Relaxed structures from a DFT study of gaseous HfCp2(OH)2; name: bis(cyclopentadienyl)dihydroxohafnium

They can include metastable forms and fragments. An ion may have rearranged or come apart. Learned potentials proposed many of the starting structures.

The neutral form of HfCp2(OH)2 (10 C, 12 H, 1 Hf and 2 O atoms, singlet), relaxed in ωB97X-D3(BJ):
25
pbc="F F F"
Hf 0.219 -0.467 -0.006
C -1.708 0.801 -1.037
C -2.198 0.219 0.168
C -2.219 -1.184 -0.005
C -1.711 -1.477 -1.291
C -1.407 -0.245 -1.935
H -1.586 1.866 -1.231
H -2.519 0.758 1.06
H -2.495 -1.916 0.752
H -1.574 -2.474 -1.708
H -0.985 -0.129 -2.933
C 2.243 0.35 1.273
C 1.108 0.884 1.943
C 0.482 1.803 1.073
C 1.228 1.838 -0.14
C 2.325 0.957 0
H 2.93 -0.401 1.666
H 0.762 0.61 2.94
H -0.414 2.382 1.292
H 1.006 2.448 -1.015
H 3.055 0.721 -0.772
O 1.394 -1.29 -1.393
H 1.093 -1.983 -1.984
O 0.121 -1.926 1.352
H 0.853 -2.147 1.93

The cation of HfCp2(OH)2 (10 C, 12 H, 1 Hf and 2 O atoms, charge +1, doublet), relaxed in ωB97X-D3(BJ):
25
pbc="F F F"
Hf 0.1 -0.699 0.098
C -1.249 0.996 -1.256
C -2.101 0.507 -0.216
C -2.318 -0.864 -0.445
C -1.586 -1.239 -1.614
C -0.931 -0.087 -2.112
H -0.97 2.036 -1.416
H -2.538 1.097 0.59
H -2.925 -1.53 0.167
H -1.546 -2.239 -2.048
H -0.297 -0.044 -2.998
C 1.465 1.613 -0.11
C 2.364 0.636 0.262
C 2.029 0.219 1.608
C 0.861 0.936 2.029
C 0.52 1.814 1.009
H 1.477 2.186 -1.037
H 3.197 0.253 -0.326
H 2.573 -0.519 2.2
H 0.364 0.828 2.992
H -0.27 2.565 1.038
O 1.301 -1.871 -0.826
H 1.645 -2.5 -1.46
O -0.366 -1.746 1.633
H -0.798 -2.347 2.239

The anion of HfCp2(OH)2 (10 C, 12 H, 1 Hf and 2 O atoms, charge -1, doublet), relaxed in ωB97X-D3(BJ):
25
pbc="F F F"
Hf 0.342 -0.271 -0.015
C 0.638 0.174 -2.514
C -0.32 -0.848 -2.413
C -1.47 -0.334 -1.739
C -1.202 1.04 -1.448
C 0.117 1.352 -1.905
H 1.657 0.052 -2.881
H -0.164 -1.888 -2.7
H -2.405 -0.866 -1.561
H -1.906 1.745 -1.011
H 0.614 2.32 -1.849
C 0.083 -0.63 2.498
C 1.023 0.403 2.356
C 0.388 1.518 1.737
C -0.98 1.157 1.524
C -1.17 -0.187 1.973
H 0.304 -1.639 2.847
H 2.09 0.321 2.563
H 0.85 2.48 1.517
H -1.759 1.815 1.145
H -2.11 -0.739 1.992
O 2.409 -0.407 -0.169
H 2.617 -1.35 -0.144
O 0.591 -2.368 0.054
H -0.234 -2.851 0.144
